Relaxed crystal structures

Mo2OsB2 (P4/mbm), relaxed in r2SCAN:
{"group": "P4/mbm", "cell": {"a": 5.971, "c": 3.113}, "sites": [["Mo", "4h", 0.1695, 0.6695, 0.5], ["Os", "2a", 0, 0, 0], ["B", "4g", 0.3869, 0.8869, 0]]}

MoOsIr2 (Cmcm), relaxed in r2SCAN:
{"group": "Cmcm", "cell": {"a": 5.466, "b": 9.59, "c": 4.378}, "sites": [["Mo", "4c", 0, 0.3313, 0.25], ["Os", "4c", 0, 0.8338, 0.25], ["Ir", "8g", 0.2484, 0.0833, 0.25]]}

MoOsIr2 (P2/m), relaxed in r2SCAN:
{"group": "P2/m", "cell": {"a": 4.801, "b": 2.733, "c": 8.761, "beta": 90.1}, "sites": [["Mo", "2m", 0.1636, 0, 0.1256], ["Ir", "2n", 0.6686, 0.5, 0.1273], ["Os", "2m", 0.8345, 0, 0.3745], ["Ir", "2n", 0.3319, 0.5, 0.3753]]}

MoOsIrPt (P2/m), relaxed in LDA:
{"group": "P2/m", "cell": {"a": 4.784, "b": 2.716, "c": 8.744, "beta": 89.88}, "sites": [["Mo", "2m", 0.1626, 0, 0.1217], ["Ir", "2n", 0.667, 0.5, 0.1252], ["Os", "2m", 0.8388, 0, 0.3704], ["Pt", "2n", 0.3346, 0.5, 0.3716]]}

Mo2Os2Ir5Pt (C2/m), relaxed in r2SCAN:
{"group": "C2/m", "cell": {"a": 9.57, "b": 5.483, "c": 21.988, "beta": 90}, "sites": [["Mo", "4i", 0.3312, 0, 0.0488], ["Os", "4i", 0.8332, 0, 0.0502], ["Ir", "8j", 0.0827, 0.2492, 0.0493], ["Mo", "4i", 0.6673, 0, 0.1492], ["Ir", "4i", 0.1656, 0, 0.1493], ["Ir", "8j", 0.9156, 0.2489, 0.1498], ["Mo", "4i", 0.3312, 0, 0.2488], ["Os", "4i", 0.8336, 0, 0.2496], ["Ir", "8j", 0.0812, 0.25, 0.2494], ["Mo", "4i", 0.6688, 0, 0.3466], ["Ir", "4i", 0.1705, 0, 0.347], ["Ir", "8j", 0.9171, 0.2507, 0.3488], ["Os", "4i", 0.3312, 0, 0.4479], ["Os", "4i", 0.8308, 0, 0.4473], ["Pt", "8j", 0.0837, 0.2524, 0.4494]]}

MoOsIr3 (C2/m), no spin, relaxed in r2SCAN:
{"group": "C2/m", "cell": {"a": 9.551, "b": 5.478, "c": 21.881, "beta": 89.91}, "sites": [["Mo", "4i", 0.3311, 0, 0.0492], ["Os", "4i", 0.8331, 0, 0.0505], ["Ir", "8j", 0.0827, 0.2491, 0.0496], ["Mo", "4i", 0.6665, 0, 0.1501], ["Ir", "4i", 0.1649, 0, 0.15], ["Ir", "8j", 0.9152, 0.2488, 0.1505], ["Mo", "4i", 0.3302, 0, 0.2497], ["Os", "4i", 0.8324, 0, 0.2509], ["Ir", "8j", 0.0812, 0.2496, 0.2509], ["Mo", "4i", 0.6668, 0, 0.3493], ["Ir", "4i", 0.1668, 0, 0.3508], ["Ir", "8j", 0.9149, 0.2513, 0.3507], ["Os", "4i", 0.3314, 0, 0.4507], ["Os", "4i", 0.8327, 0, 0.4499], ["Ir", "8j", 0.0829, 0.2505, 0.4509]]}

MoOs2Ir2 (R-3m), relaxed in LDA:
{"group": "R-3m", "cell": {"a": 2.713, "c": 33.008}, "sites": [["Mo", "3a", 0, 0, 0], ["Os", "6c", 0, 0, 0.4006], ["Ir", "6c", 0, 0, 0.1322]]}

Mo5Os4Ir15 (C2/m), relaxed in r2SCAN:
{"group": "C2/m", "cell": {"a": 9.535, "b": 5.47, "c": 26.57, "beta": 96.86}, "sites": [["Mo", "4i", 0.3467, 0, 0.0422], ["Ir", "4i", 0.8476, 0, 0.0414], ["Ir", "8j", 0.0973, 0.249, 0.0421], ["Mo", "4i", 0.7103, 0, 0.125], ["Os", "4i", 0.2083, 0, 0.1249], ["Ir", "8j", 0.959, 0.2492, 0.1253], ["Mo", "4i", 0.401, 0, 0.2077], ["Os", "4i", 0.9033, 0, 0.2081], ["Ir", "8j", 0.1534, 0.2489, 0.2081], ["Mo", "4i", 0.7654, 0, 0.2904], ["Os", "4i", 0.263, 0, 0.2917], ["Ir", "8j", 0.014, 0.2485, 0.2908], ["Mo", "4i", 0.4564, 0, 0.372], ["Ir", "4i", 0.9575, 0, 0.375], ["Ir", "8j", 0.2082, 0.2511, 0.3743], ["Os", "4i", 0.8191, 0, 0.4561], ["Ir", "4i", 0.3198, 0, 0.4586], ["Ir", "8j", 0.0689, 0.2511, 0.4584]]}

Mo5Os4Ir15 (P-3m1), relaxed in r2SCAN:
{"group": "P-3m1", "cell": {"a": 5.496, "c": 26.276}, "sites": [["Mo", "2d", "1/3", "2/3", 0.0418], ["Ir", "6i", 0.8338, 0.1662, 0.0418], ["Mo", "2d", "2/3", "1/3", 0.1254], ["Ir", "6i", 0.1663, 0.8337, 0.1253], ["Mo", "2d", "1/3", "2/3", 0.2092], ["Ir", "6i", 0.834, 0.166, 0.2087], ["Mo", "2d", "2/3", "1/3", 0.2919], ["Ir", "6i", 0.1659, 0.8341, 0.2923], ["Mo", "2d", "1/3", "2/3", 0.3766], ["Ir", "6i", 0.8324, 0.1676, 0.3765], ["Os", "2d", "2/3", "1/3", 0.46], ["Os", "6i", 0.1677, 0.8323, 0.4595]]}

Mo5Os4Ir15 (P-6m2), relaxed in r2SCAN:
{"group": "P-6m2", "cell": {"a": 5.497, "c": 13.139}, "sites": [["Os", "1c", "1/3", "2/3", 0], ["Os", "3j", 0.8343, 0.1657, 0], ["Mo", "2i", "2/3", "1/3", 0.1631], ["Ir", "6n", 0.1681, 0.8319, 0.1652], ["Mo", "2h", "1/3", "2/3", 0.3345], ["Ir", "6n", 0.834, 0.166, 0.3323], ["Mo", "1f", "2/3", "1/3", 0.5], ["Ir", "3k", 0.1658, 0.8342, 0.5]]}
